Relaxed point defects in BaZnSiO4 (P63)

Each is one defect in a periodic cell, named by the atoms that it adds and removes. Nearby atoms may have rearranged, and its site needn't be the most stable one. Unless it was free, the lattice is the bulk crystal's, which may come from another functional.

One O vacancy (Ba18O71Si18Zn18, charge +2), loosely relaxed in r2SCAN:
125
Lattice="9.0965 0 -8.7279 -4.5482 7.8778 -8.7279 4.5482 7.8778 8.7279" pbc="T T T"
Ba 4.56 7.849 -15.271
Si 1.512 7.795 -13.74
Si 6.148 5.333 -13.593
Si 5.947 10.551 -13.648
O 6.043 6.824 -12.926
O 2.749 7.214 -12.852
O 4.769 9.761 -12.855
O 3.394 5.2 -10.903
Ba 4.469 7.875 -10.926
O -1.547 8.19 -10.904
O 2.59 10.078 -10.898
Si 7.514 2.535 -9.418
Si 7.597 13.161 -9.444
Si 3.063 5.231 -9.317
Si -1.483 7.916 -9.298
Si 2.906 10.45 -9.345
Si 7.68 7.914 -9.222
O 4.29 11.31 -9.183
O 1.644 5.986 -9.055
O 7.485 11.557 -9.129
O -1.447 6.309 -9.031
O 7.602 6.296 -8.996
O 6.244 3.441 -8.934
O 6.24 8.59 -8.875
O 3.031 3.678 -8.831
O 1.612 11.288 -8.814
O -2.847 8.55 -8.659
O -0.141 8.645 -8.735
O 7.66 1.153 -8.568
O 4.272 6.063 -8.606
O 3.095 9.027 -8.571
Zn 5.942 10.479 -8.607
O 8.828 13.83 -8.6
Zn 6.035 5.315 -8.488
Zn 1.588 7.825 -8.435
O 8.864 8.537 -8.256
Ba 8.915 5.059 -6.802
Ba 0.032 5.263 -6.787
Ba 8.906 10.845 -6.839
Ba 4.626 13.131 -6.846
Ba 4.534 2.785 -6.745
Ba 0.005 10.476 -6.743
Ba 4.564 7.884 -6.611
O 5.909 10.593 -6.618
O 10.103 2.616 -6.508
O 6.155 5.33 -6.497
O -2.706 5.491 -6.471
O 1.785 7.433 -6.542
O 6.381 15.188 -6.534
Si 1.474 2.669 -5.004
Si 1.518 7.803 -4.983
O 10.635 9.517 -4.958
Si 6.033 10.571 -4.986
O 6.02 1.543 -4.876
Si 6.089 5.256 -4.872
O 9.196 7.189 -4.907
Si 10.571 7.95 -4.908
Si 1.578 13.126 -4.893
O 0.141 12.351 -4.787
O 2.884 1.924 -4.671
O 1.489 9.42 -4.741
O 9.287 12.402 -4.656
O 0.094 7.116 -4.589
O -1.713 9.827 -4.622
O 7.448 9.846 -4.589
O 4.642 14.979 -4.591
O 1.483 4.22 -4.508
O 10.55 4.261 -4.513
O 6.036 12.123 -4.485
O 7.412 4.45 -4.368
O 4.731 4.471 -4.428
O 4.79 9.715 -4.36
O 6.056 6.785 -4.283
O -1.701 4.504 -4.218
O 2.788 7.169 -4.177
Zn 7.487 2.515 -4.064
Zn 7.523 7.997 -4.101
O 2.699 12.271 -4.076
Zn 7.613 13.191 -4.093
Zn 3.031 5.266 -4.024
Zn -1.527 7.999 -3.977
Zn 3.015 10.359 -3.974
Ba 0.07 10.658 -2.519
Ba 9.068 5.26 -2.412
Ba 0.095 5.437 -2.382
Ba 9.099 10.63 -2.389
Ba 4.583 13.254 -2.428
Ba 4.466 2.639 -2.335
O -1.16 13.36 -2.306
Ba 4.509 7.77 -2.245
O 8.128 8.018 -2.241
O 11.759 9.93 -2.235
O -0.987 8.174 -2.051
O 2.707 9.834 -2.067
O 3.005 5.252 -2.032
O -0.172 3.361 -0.565
Si 7.723 7.909 -0.649
Si 2.932 10.417 -0.553
Si 3.014 5.244 -0.407
O 10.736 6.033 -0.387
O 4.314 11.266 -0.435
O 7.601 6.317 -0.317
O 6.287 8.638 -0.342
O 1.627 11.32 -0.169
O 2.976 3.698 0.088
O 4.345 6.043 0.102
O 1.676 6.055 0.124
Zn 5.993 10.497 0.147
Zn 1.533 7.929 0.235
O 8.911 8.632 0.194
Zn 1.4 2.572 0.291
Zn 6.117 5.279 0.337
Zn 10.687 7.856 0.333
Zn 1.563 13.211 0.304
O 3.01 9.071 0.416
Ba 4.866 7.887 2.061
O 5.783 10.532 2.108
O 6.519 5.39 2.261
O 2.811 7.123 3.815
O 5.988 6.772 4.421
O 4.792 9.689 4.383
Zn 3.053 5.264 4.516
Zn 7.533 7.947 4.601
Zn 3.079 10.503 4.672
Ba 4.663 7.914 6.529

One O vacancy (Ba18O71Si18Zn18, charge +1, atomic moments summing to 0.6 μB), loosely relaxed in r2SCAN:
125
Lattice="9.0965 0 -8.7279 -4.5482 7.8778 -8.7279 4.5482 7.8778 8.7279" pbc="T T T"
Ba 4.574 7.844 -15.274
Si 1.516 7.789 -13.743
Si 5.96 10.54 -13.651
Si 6.151 5.321 -13.604
O 6.04 6.811 -12.932
O 4.773 9.736 -12.879
O 2.733 7.204 -12.832
O 3.439 5.184 -10.911
Ba 4.477 7.86 -10.932
O -1.533 8.195 -10.91
O 2.577 10.048 -10.908
Si 7.519 2.552 -9.395
Si 2.914 10.448 -9.366
Si 7.605 13.151 -9.43
Si 3.072 5.219 -9.333
Si -1.491 7.919 -9.305
Si 7.679 7.924 -9.231
O 4.297 11.308 -9.225
O 1.656 5.993 -9.092
O 7.484 11.552 -9.103
O -1.456 6.312 -9.039
O 7.596 6.305 -8.993
O 6.24 3.439 -8.899
O 6.226 8.584 -8.873
O 3.013 3.671 -8.836
O 1.623 11.288 -8.828
O -2.856 8.555 -8.676
O -0.149 8.638 -8.722
O 7.661 1.157 -8.561
O 4.267 6.048 -8.593
O 3.098 9.032 -8.573
Zn 5.938 10.476 -8.608
O 8.829 13.83 -8.585
Zn 6.04 5.318 -8.476
Zn 1.591 7.824 -8.442
O 8.858 8.576 -8.307
Ba 4.618 13.132 -6.859
Ba 8.919 5.069 -6.784
Ba 0.035 5.257 -6.79
Ba 8.914 10.817 -6.835
Ba 4.52 2.799 -6.743
Ba 0.002 10.502 -6.743
O 1.793 7.413 -6.554
Ba 4.575 7.882 -6.599
O 5.875 10.601 -6.621
O 10.125 2.622 -6.513
O 6.156 5.354 -6.481
O -2.691 5.5 -6.48
O 6.403 15.163 -6.527
Si 10.585 7.925 -5.247
Si 1.472 2.686 -4.993
Si 1.525 7.799 -4.998
O 10.605 9.511 -4.956
Si 6.021 10.569 -4.99
O 6.037 1.538 -4.906
Si 6.095 5.265 -4.854
O 9.217 7.149 -4.877
Si 1.573 13.128 -4.899
O 1.49 9.417 -4.771
O 0.139 12.356 -4.768
O 2.886 1.94 -4.664
O 9.281 12.406 -4.679
O 0.105 7.108 -4.598
O -1.703 9.803 -4.643
O 7.433 9.84 -4.605
O 4.634 14.989 -4.609
O 1.493 4.238 -4.502
O 10.576 4.236 -4.485
O 6.031 12.122 -4.484
O 7.409 4.439 -4.358
O 4.733 4.474 -4.423
O 4.779 9.716 -4.364
O 6.073 6.786 -4.252
O -1.706 4.483 -4.232
O 2.8 7.18 -4.189
Zn 7.496 2.509 -4.064
Zn 7.588 7.983 -4.127
O 2.714 12.28 -4.105
Zn 7.612 13.183 -4.094
Zn 3.04 5.28 -4.016
Zn -1.527 7.979 -4.004
Zn 3.007 10.368 -3.993
Ba 9.107 5.353 -2.456
Ba 0.057 10.626 -2.496
Ba 0.095 5.446 -2.367
Ba 9.139 10.591 -2.444
Ba 4.57 13.251 -2.435
Ba 4.459 2.655 -2.328
O -1.137 13.322 -2.288
Ba 4.474 7.794 -2.214
O 8.083 8.059 -2.217
O 11.787 9.979 -2.216
O -1.052 8.165 -2.078
O 2.706 9.884 -2.096
O 3.001 5.262 -2.031
Si 7.711 7.915 -0.627
Si 2.924 10.403 -0.559
O -0.175 3.387 -0.524
Si 2.998 5.253 -0.403
O 10.748 6.038 -0.387
O 4.304 11.271 -0.438
O 7.605 6.314 -0.32
O 6.276 8.628 -0.288
O 1.627 11.314 -0.16
O 2.985 3.69 0.061
O 1.667 6.049 0.131
O 4.339 6.033 0.112
O 8.909 8.614 0.228
Zn 5.973 10.495 0.158
Zn 1.404 2.578 0.285
Zn 6.113 5.284 0.321
Zn 10.694 7.855 0.347
Zn 1.56 13.201 0.3
O 3.035 9.047 0.366
Zn 1.537 7.89 0.728
Ba 4.829 7.899 2.077
O 5.78 10.553 2.12
O 6.499 5.382 2.25
O 2.847 7.164 3.906
O 5.997 6.774 4.416
O 4.797 9.711 4.398
Zn 3.047 5.324 4.513
Zn 7.528 7.961 4.596
Zn 3.028 10.449 4.632
Ba 4.606 7.916 6.488

One Ba vacancy (Ba17O72Si18Zn18, charge -2), loosely relaxed in r2SCAN:
125
Lattice="9.0965 0 -8.7279 -4.5482 7.8778 -8.7279 4.5482 7.8778 8.7279" pbc="T T T"
Ba 4.591 7.91 -15.278
Si 6.144 5.271 -13.678
Si 1.534 7.763 -13.685
Si 6.088 10.569 -13.688
O 4.807 9.691 -13.156
O 2.835 7.142 -12.916
O 6 6.667 -12.839
O 3.466 5.007 -10.893
Ba 4.513 7.817 -10.896
O 7.151 8.612 -10.899
O 2.769 10 -10.877
Si 7.456 2.51 -9.413
O 7.465 6.423 -9.449
Si 7.543 8.04 -9.417
Si 3.123 5.196 -9.308
Si -1.52 7.988 -9.31
Si 2.973 10.432 -9.314
Si 7.674 13.11 -9.311
O 1.721 6.041 -9.166
O 6.211 3.503 -9.078
O 4.354 11.285 -9.133
O 1.68 11.319 -8.858
O 7.552 11.548 -8.85
O 2.974 3.716 -8.639
O 4.347 6.046 -8.639
O -2.867 8.619 -8.633
O -0.162 8.592 -8.639
Zn 6.236 5.357 -8.462
O 3.086 9.029 -8.488
O 8.829 13.911 -8.484
O 7.525 1.243 -8.385
Zn 1.586 7.814 -8.369
O 6.416 8.613 -8.383
Zn 5.972 10.496 -8.425
Ba 9.079 10.284 -6.858
Ba -0.18 10.63 -6.856
Ba 4.748 2.718 -6.846
Ba 0 5.253 -6.801
Ba 4.548 13.125 -6.786
O 6.32 5.208 -6.556
Ba 4.562 7.818 -6.553
O -2.619 5.727 -6.482
O 1.724 7.282 -6.48
O 5.508 10.621 -6.52
O 6.23 15.215 -6.52
Si 6.108 5.206 -4.959
Si 10.549 7.861 -4.956
Si 5.957 10.545 -4.959
Si 1.609 13.202 -4.958
O 2.877 1.882 -4.879
Si 1.457 2.686 -4.95
Si 1.492 7.798 -4.948
O 1.477 9.429 -4.876
O 9.289 12.316 -4.877
O 6.088 1.509 -4.793
O 7.361 9.73 -4.793
O 0.199 12.397 -4.793
O 4.672 4.431 -4.745
O 10.596 9.491 -4.742
O -1.623 9.709 -4.742
O 1.597 4.224 -4.412
O -1.693 4.382 -4.408
O 5.988 6.749 -4.408
O 0.092 7.152 -4.405
O 6.091 12.083 -4.434
O 2.873 12.32 -4.425
O 4.686 14.987 -4.424
O 4.772 9.735 -4.179
Zn 7.605 2.516 -4.08
O 10.758 4.071 -4.116
O 7.242 4.4 -4.124
O 2.773 7.225 -4.109
O 9.285 7.276 -4.124
Zn 7.476 7.913 -4.074
Zn 2.955 10.41 -4.094
Zn 7.703 13.109 -4.097
Zn 3.146 5.328 -4.011
Zn -1.641 7.938 -4.01
Ba 4.64 2.674 -2.513
Ba 9.099 10.402 -2.509
Ba -0.092 10.555 -2.507
Ba -0.003 5.249 -2.42
Ba 9.096 5.249 -2.434
Ba 4.551 13.129 -2.421
O 3.014 0.512 -2.164
O 3.883 5.256 -2.172
Ba 4.518 7.936 -2.166
O 11.704 9.768 -2.169
O 2.601 10.239 -2.164
O 7.28 8.368 -2.147
O -0.944 13.148 -2.145
O -0.201 3.251 -0.715
Si 3.195 5.199 -0.688
O 1.833 6.075 -0.716
Si 7.548 7.967 -0.585
Si 2.936 10.447 -0.58
O 2.995 14.228 -0.452
O 2.954 3.623 -0.363
O 10.792 6.002 -0.406
O 7.596 6.344 -0.411
O -0.069 8.62 -0.358
O 4.369 11.238 -0.445
O 8.96 8.642 -0.121
O 3.063 8.963 0.091
O 1.731 11.319 0.089
O 6.275 8.568 0.24
Zn 1.34 2.721 0.267
Zn 6.109 5.335 0.303
O 4.254 5.888 0.347
Zn 1.521 7.673 0.268
Zn 10.661 7.797 0.303
Zn 5.97 10.475 0.359
Zn 1.537 13.222 0.357
O 1.45 2.886 2.171
O 6.45 5.671 2.207
O 1.345 7.685 2.174
Ba 4.493 7.894 2.175
O 5.439 10.62 2.247
O 2.85 7.192 4.316
O 6.043 6.759 4.543
Zn 7.538 7.992 4.635
O 4.87 9.744 4.621
Zn 3.115 5.323 4.655
Zn 3.04 10.366 4.719
Ba 4.616 7.876 6.562

One Ba vacancy (Ba17O72Si18Zn18, charge -1, atomic moments summing to 0.9 μB), loosely relaxed in r2SCAN:
125
Lattice="9.0965 0 -8.7279 -4.5482 7.8778 -8.7279 4.5482 7.8778 8.7279" pbc="T T T"
Ba 4.562 7.871 -15.279
Si 6.142 5.26 -13.671
Si 1.523 7.768 -13.677
Si 6.065 10.576 -13.695
O 4.783 9.699 -13.189
O 2.832 7.151 -12.918
O 5.998 6.663 -12.842
O 3.485 5.042 -10.887
Ba 4.503 7.817 -10.89
O 7.157 8.627 -10.912
O 2.771 10.016 -10.883
O 7.442 6.425 -9.463
Si 7.457 2.499 -9.424
Si 7.533 8.044 -9.426
Si 3.127 5.195 -9.302
Si -1.52 7.993 -9.3
Si 2.97 10.436 -9.317
Si 7.671 13.106 -9.314
O 6.221 3.499 -9.076
O 1.725 6.032 -9.146
O 4.347 11.291 -9.123
O 1.676 11.321 -8.861
O 7.551 11.544 -8.855
O 2.986 3.699 -8.668
O -0.152 8.613 -8.664
O 4.346 6.037 -8.608
O -2.856 8.625 -8.596
Zn 6.222 5.354 -8.474
O 3.08 9.029 -8.499
O 8.832 13.904 -8.494
O 7.53 1.225 -8.406
Zn 1.582 7.812 -8.371
O 6.394 8.616 -8.406
Zn 5.966 10.503 -8.426
Ba 4.735 2.678 -6.862
Ba 9.043 10.314 -6.866
Ba -0.144 10.642 -6.864
Ba 0.004 5.252 -6.786
Ba 4.552 13.132 -6.768
O 6.35 5.178 -6.563
O -2.628 5.706 -6.479
O 1.715 7.3 -6.477
Ba 4.544 7.856 -6.549
O 5.532 10.623 -6.515
O 6.219 15.23 -6.515
Si 6.123 5.221 -4.962
Si 10.556 7.84 -4.96
O 2.887 1.884 -4.863
Si 1.469 2.689 -4.943
Si 1.486 7.805 -4.942
O 1.472 9.437 -4.862
Si 5.968 10.548 -4.949
O 9.285 12.31 -4.863
Si 1.607 13.191 -4.946
O 6.066 1.515 -4.78
O 4.675 4.467 -4.786
O 10.634 9.473 -4.796
O -1.66 9.688 -4.796
O 7.379 9.744 -4.776
O 0.202 12.375 -4.777
O 1.608 4.226 -4.404
O -1.693 4.374 -4.399
O 6.004 6.764 -4.435
O 0.086 7.159 -4.4
O 6.089 12.085 -4.42
O 2.875 12.317 -4.409
O 4.682 14.985 -4.408
O 4.779 9.731 -4.183
Zn 7.585 2.516 -4.081
O 10.755 4.066 -4.114
O 7.247 4.407 -4.129
O 2.77 7.228 -4.108
O 9.293 7.28 -4.116
Zn 7.484 7.928 -4.074
Zn 2.963 10.406 -4.087
Zn 7.698 13.116 -4.091
Zn 3.148 5.337 -4.008
Zn -1.648 7.934 -4.011
Ba 4.624 2.648 -2.498
Ba 9.081 10.426 -2.491
Ba -0.061 10.556 -2.494
Ba 0.001 5.248 -2.421
Ba 9.098 5.251 -2.407
Ba 4.552 13.129 -2.405
O 2.974 0.512 -2.154
O 3.894 5.245 -2.182
Ba 4.52 7.946 -2.16
O 7.291 8.355 -2.15
O 11.689 9.762 -2.183
O 2.621 10.203 -2.156
O -0.954 13.141 -2.15
O -0.192 3.229 -0.73
Si 3.202 5.207 -0.696
O 1.845 6.093 -0.727
Si 7.554 7.968 -0.585
Si 2.933 10.442 -0.572
O 2.955 3.634 -0.358
O 10.79 5.995 -0.401
O 7.606 6.347 -0.4
O -0.079 8.616 -0.354
O 4.358 11.24 -0.421
O 3.003 14.236 -0.429
O 8.964 8.645 -0.123
O 3.053 8.968 0.129
O 1.707 11.316 0.058
O 6.277 8.572 0.231
Zn 1.348 2.711 0.257
Zn 6.118 5.337 0.301
O 4.268 5.902 0.326
Zn 1.524 7.687 0.26
Zn 10.657 7.788 0.302
Zn 5.972 10.479 0.357
Zn 1.541 13.218 0.354
O 1.454 2.948 2.164
O 6.44 5.644 2.214
O 1.29 7.66 2.169
Ba 4.543 7.893 2.181
O 5.464 10.622 2.25
O 2.858 7.172 4.286
O 6.037 6.755 4.541
Zn 7.533 7.988 4.645
O 4.876 9.745 4.622
Zn 3.124 5.31 4.656
Zn 3.049 10.361 4.72
Ba 4.619 7.869 6.57

One interstitial O atom (Ba18O73Si18Zn18, charge -2), relaxed in r2SCAN:
127
Lattice="9.0965 0 -8.7279 -4.5482 7.8778 -8.7279 4.5482 7.8778 8.7279" pbc="T T T"
Ba 4.619 7.877 -15.23
Si 1.39 7.753 -13.658
Si 6.163 5.28 -13.65
Si 6.09 10.533 -13.619
O 2.821 7.102 -13.194
O 4.845 9.615 -13.045
O 6.083 6.721 -12.89
O 2.792 10.602 -11.119
Ba 4.498 7.799 -11.022
O 3.279 5.11 -10.907
O 7.926 8.284 -10.901
O 7.111 2.374 -10.737
Si 2.928 10.523 -9.495
Si 7.601 7.869 -9.369
Si 3.011 5.175 -9.296
O 7.483 6.237 -9.272
Si -1.6 8.007 -9.335
Si 7.706 13.059 -9.335
Si 7.473 2.586 -9.152
O 2.912 8.937 -9.104
O 4.358 11.218 -9.127
O 1.58 5.901 -9.01
O 7.591 11.458 -9.042
O 6.161 8.529 -8.943
O -0.169 8.67 -8.947
O 2.988 3.642 -8.727
O 4.212 6.059 -8.651
Zn 1.476 7.768 -8.555
Zn 6.036 10.43 -8.61
O 7.549 1.095 -8.461
O 6.309 3.494 -8.454
O 8.808 8.416 -8.414
O -2.818 8.605 -8.422
Zn 5.993 5.416 -8.304
O 8.759 13.767 -8.299
Ba 9.001 5.37 -6.937
Ba 4.511 2.361 -6.803
Ba 4.306 8.242 -6.78
Ba 0.398 10.45 -6.762
Ba 9.019 10.558 -6.796
Ba 4.32 12.719 -6.806
Ba -0.001 5.232 -6.75
O 1.448 7.678 -6.593
O 6.145 10.495 -6.629
O -2.667 5.6 -6.499
O 6.316 6.067 -6.48
O 10.23 3.049 -6.416
O 3.007 10.505 -6.447
Si 6.19 5.31 -5.041
Si 1.473 7.745 -4.96
Si 6.141 10.455 -4.998
Si 1.502 13.248 -4.953
Si 1.393 2.659 -4.913
O 4.832 4.405 -4.916
O 7.515 4.351 -4.901
Si 10.601 7.788 -4.926
O -1.649 9.631 -4.879
O 6.058 1.499 -4.772
O 2.804 1.852 -4.764
O 10.587 9.417 -4.772
O 0.136 12.372 -4.75
O 9.304 12.354 -4.723
O 1.6 4.244 -4.606
O 7.56 9.757 -4.583
O 0.176 6.875 -4.476
O 2.904 7.105 -4.482
Zn 3.016 10.46 -4.513
O 6.063 12.01 -4.49
O -1.678 4.393 -4.398
O 9.208 7.118 -4.407
O 1.37 9.253 -4.392
O 4.91 9.606 -4.375
Zn 7.615 2.52 -4.303
O 2.782 12.496 -4.309
Zn 3.217 5.224 -4.241
Zn -1.442 7.897 -4.06
Zn 7.612 13.097 -4.145
O 10.796 4.005 -3.984
Zn 7.474 7.917 -3.979
O 4.707 15.095 -4.009
O 6.217 6.45 -3.872
Ba 4.543 2.605 -2.465
Ba 8.884 5.168 -2.494
Ba 0.136 10.617 -2.513
Ba 0.069 5.09 -2.446
Ba 4.426 7.916 -2.351
Ba 9.014 10.496 -2.389
Ba 4.522 12.913 -2.406
O 3.339 5.081 -2.276
O 2.949 10.409 -2.264
O 2.618 0.607 -2.129
O 7.178 8.442 -2.085
O -0.715 13.218 -2.082
Si 3.088 5.216 -0.668
Si 7.579 7.968 -0.577
Si 2.986 10.492 -0.644
O 10.808 5.929 -0.516
O 2.957 14.251 -0.482
O 1.667 5.997 -0.422
O 7.61 6.345 -0.417
O -0.163 3.316 -0.325
O 6.184 3.497 -0.258
O 9.055 8.618 -0.3
O 4.344 11.29 -0.212
O 3.069 3.708 -0.059
O 4.296 6.129 -0.051
O 1.665 11.296 -0.1
O 3.026 8.973 -0.034
Zn 6.052 5.367 0.227
Zn 10.627 7.652 0.335
Zn 1.549 7.798 0.318
Zn 1.528 13.203 0.306
Zn 1.524 2.662 0.441
O 6.458 8.591 0.428
Zn 5.956 10.448 0.42
Ba 4.499 7.827 2.144
O 6.246 5.617 2.17
O 1.735 7.371 2.24
O 10.187 7.416 2.235
O 5.358 10.454 2.297
O 5.868 6.865 4.426
O 2.792 7.203 4.612
Zn 7.448 7.925 4.742
Zn 3.125 5.311 4.801
O 4.806 9.901 4.797
Zn 2.936 10.391 4.765
Ba 4.491 7.979 6.624

One interstitial O atom (Ba18O73Si18Zn18, charge -1, atomic moments summing to 0.8 μB), relaxed in r2SCAN:
127
Lattice="9.0965 0 -8.7279 -4.5482 7.8778 -8.7279 4.5482 7.8778 8.7279" pbc="T T T"
Ba 4.633 7.853 -15.223
Si 1.389 7.769 -13.653
Si 6.178 5.281 -13.64
Si 6.105 10.553 -13.591
O 2.816 7.099 -13.21
O 4.829 9.64 -13.088
O 6.095 6.725 -12.876
O 2.81 10.617 -11.088
Ba 4.458 7.796 -11.039
O 3.224 5.075 -10.937
Si 2.924 10.522 -9.469
Si 7.623 7.848 -9.367
Si 2.997 5.165 -9.323
O 7.478 6.22 -9.281
Si -1.6 8.021 -9.331
Si 7.703 13.044 -9.308
Si 7.47 2.562 -9.164
O 6.252 13.783 -9.173
O 2.957 8.939 -9.07
O 8.906 3.333 -9.028
O 1.577 5.91 -9.029
O 6.172 8.529 -9.012
O -0.158 8.67 -8.959
O 4.321 11.24 -9.025
O 7.587 11.437 -9.04
O 2.986 3.645 -8.728
O 4.218 6.054 -8.716
Zn 1.493 7.782 -8.58
Zn 6.024 10.418 -8.63
O 6.257 3.452 -8.533
O 7.566 1.09 -8.434
Zn 5.988 5.366 -8.369
O -2.786 8.631 -8.382
O 8.783 8.369 -8.34
O 8.759 13.73 -8.263
Ba 8.999 5.408 -6.935
Ba 4.495 2.37 -6.806
Ba 0.023 5.233 -6.759
Ba 4.39 8.097 -6.795
Ba 0.158 10.456 -6.81
Ba 9.01 10.565 -6.796
Ba 4.384 12.857 -6.808
O 1.506 7.638 -6.632
O 6.029 10.448 -6.647
O -2.636 5.603 -6.487
O 6.275 6.004 -6.529
O 2.863 10.386 -6.383
Si 6.167 5.311 -5.055
Si 1.513 7.771 -5.012
Si 6.096 10.473 -5.019
Si 1.52 13.225 -4.965
Si 1.401 2.658 -4.921
O 4.812 4.408 -4.895
O 7.507 4.382 -4.874
Si 10.605 7.793 -4.921
O 6.064 1.513 -4.77
O 2.813 1.854 -4.758
O 10.574 9.42 -4.76
O -1.646 9.627 -4.825
O 0.136 12.374 -4.768
O 9.311 12.364 -4.73
O 1.594 4.239 -4.575
O 7.513 9.784 -4.598
O 6.035 12.049 -4.574
O 0.212 6.939 -4.49
O 2.926 7.145 -4.478
O 1.422 9.334 -4.548
O -1.673 4.396 -4.367
O 9.204 7.116 -4.426
O 4.86 9.649 -4.364
Zn 3.038 10.468 -4.36
Zn 7.604 2.549 -4.289
O 2.803 12.451 -4.341
Zn 3.2 5.248 -4.226
Zn 7.61 13.087 -4.168
O 6.172 6.513 -3.952
Zn -1.431 7.885 -4.03
Zn 7.482 7.934 -4.008
O 4.71 15.109 -3.998
O 10.821 3.984 -3.901
Ba 4.528 2.626 -2.47
Ba 8.9 5.182 -2.475
Ba 0.111 10.628 -2.533
Ba 0.078 5.137 -2.436
Ba 9.038 10.483 -2.387
Ba 4.534 12.947 -2.4
O 3.353 5.137 -2.267
Ba 4.464 7.895 -2.312
O 2.9 10.38 -2.265
O -1.037 8.239 -2.152
O 2.603 0.636 -2.116
O 7.209 8.415 -2.107
O -0.735 13.224 -2.059
O 11.699 10.174 -2.019
Si 3.084 5.226 -0.66
Si 7.584 7.958 -0.587
Si 2.976 10.486 -0.642
O 2.941 14.264 -0.494
O 1.666 6.005 -0.398
O 7.612 6.334 -0.413
O 9.055 8.606 -0.294
O 4.347 11.283 -0.255
O 6.174 3.459 -0.191
O 3.049 3.697 -0.104
O 1.663 11.296 -0.097
O 4.298 6.109 -0.012
O 3.028 8.973 -0.025
Zn 6.057 5.35 0.228
Zn 10.642 7.67 0.333
Zn 1.548 7.812 0.337
Zn 1.536 13.203 0.317
Zn 1.49 2.681 0.445
O 6.439 8.58 0.39
Zn 5.956 10.443 0.393
O 6.297 5.599 2.166
O 10.157 7.426 2.241
Ba 4.52 7.834 2.159
O 1.269 3.141 2.334
O 1.768 7.378 2.251
O 5.398 10.478 2.276
O 5.905 6.829 4.439
O 2.783 7.201 4.635
O 4.802 9.853 4.74
Zn 3.13 5.317 4.812
Zn 7.448 7.937 4.762
Zn 2.946 10.386 4.759
Ba 4.495 7.971 6.617

One interstitial Ba atom (Ba19O72Si18Zn18, charge +2), loosely relaxed in r2SCAN:
127
Lattice="9.0965 0 -8.7279 -4.5482 7.8778 -8.7279 4.5482 7.8778 8.7279" pbc="T T T"
Ba 4.635 7.882 -15.41
Si 1.532 7.843 -13.803
Si 6.099 5.253 -13.717
Si 5.958 10.552 -13.749
O 6.002 6.791 -13.171
O 4.725 9.664 -13.181
O 2.714 7.232 -12.864
O 2.695 10.122 -11.05
Ba 4.573 7.869 -11.046
O -1.245 8.075 -10.963
O 7.607 8.086 -10.956
O 3.456 5.313 -10.917
O 7.871 12.823 -10.901
Si 2.984 10.443 -9.513
Si 7.477 2.638 -9.441
Si 3.07 5.203 -9.346
Si -1.424 7.961 -9.349
Si 7.622 7.953 -9.332
Si 7.598 13.19 -9.347
O 8.789 3.583 -9.208
O 4.348 11.301 -9.218
O 6.116 3.416 -8.994
O 1.688 6.018 -9.005
O -1.431 6.377 -8.97
O 7.64 6.37 -8.949
O -2.837 8.64 -8.888
O 6.254 8.638 -8.755
O 8.946 8.712 -8.765
O 1.717 11.235 -8.823
O 8.862 14.062 -8.792
O 3.165 9.003 -8.733
O 7.71 1.258 -8.61
O -0.144 8.691 -8.638
Zn 6.132 5.268 -8.519
O 4.298 5.893 -8.519
Zn 5.996 10.517 -8.48
O 7.412 11.814 -8.489
Zn 1.597 7.863 -8.426
Ba 4.857 13.366 -7.014
Ba -0.526 10.762 -6.933
Ba 4.398 2.826 -6.83
Ba 9.088 5.239 -6.781
Ba -0.037 5.337 -6.815
Ba 9.245 10.62 -6.82
Ba 4.784 7.62 -6.657
O 6.357 5.385 -6.553
O 5.473 10.578 -6.552
O 6.51 15.318 -6.601
O 1.42 3.104 -6.511
O 1.985 7.818 -6.482
Ba 2.893 10.466 -6.458
O 2.148 12.991 -6.384
Si 10.581 7.772 -4.976
Si 5.936 10.589 -4.97
O 5.962 1.58 -4.91
Si 1.516 2.738 -4.921
Si 6.139 5.243 -4.943
Si 1.556 7.869 -4.904
O 10.567 9.394 -4.822
O 7.333 9.784 -4.788
O 0.094 12.397 -4.843
Si 1.573 13.083 -4.84
O 4.656 14.969 -4.779
O 2.883 1.878 -4.695
O 4.723 4.477 -4.698
O 0.114 7.138 -4.711
O -1.725 9.808 -4.684
O 9.258 12.337 -4.665
O 10.524 4.208 -4.479
O 9.168 7.12 -4.494
O 1.49 9.459 -4.496
O 6.047 12.144 -4.505
O 7.421 4.445 -4.361
O -1.704 4.482 -4.362
O 6.041 6.766 -4.341
Zn 7.509 2.524 -4.238
Zn -1.57 7.95 -4.195
O 4.687 9.819 -4.226
O 1.603 4.13 -4.072
O 2.741 7.142 -4.071
Zn 7.522 8 -4.085
Zn 7.628 13.209 -4.113
Zn 3.15 5.281 -3.899
O 2.601 12.227 -3.891
Zn 2.977 10.38 -3.479
Ba 4.545 2.639 -2.524
Ba 9.074 5.373 -2.457
Ba 9.08 10.56 -2.48
Ba -0.02 5.466 -2.433
Ba -0.035 10.459 -2.421
Ba 4.627 13.362 -2.42
O 11.838 10.073 -2.264
Ba 4.694 7.837 -2.238
O 3.924 5.313 -2.06
O 7.556 8.275 -2.117
O 2.731 9.603 -1.789
Si 3.174 5.239 -0.613
O 1.869 6.212 -0.559
O 10.792 6.23 -0.534
Si 7.558 7.97 -0.51
O 2.797 3.666 -0.407
Si 2.874 10.483 -0.415
O 4.267 11.334 -0.383
O 1.562 11.452 -0.388
O 7.546 6.342 -0.3
O 7.469 11.491 -0.299
Zn 1.249 2.615 0.066
O 6.174 8.59 0.128
O 8.889 8.618 0.163
Zn 1.514 13.281 0.162
Zn 10.719 8.012 0.263
Zn 5.9 10.518 0.294
Zn 6.133 5.266 0.397
Zn 1.589 7.899 0.354
O 4.256 5.687 0.54
O 2.806 9.397 0.793
O 1.272 2.759 2.07
O 1.735 13.164 2.122
O 1.693 7.268 2.214
Ba 4.476 7.837 2.234
O 4.769 9.72 4.25
O 6.016 6.762 4.354
Zn 7.559 7.918 4.534
O 2.755 7.161 4.581
Zn 2.992 10.434 4.557
Zn 3.028 5.245 4.652
Ba 4.525 7.907 6.436
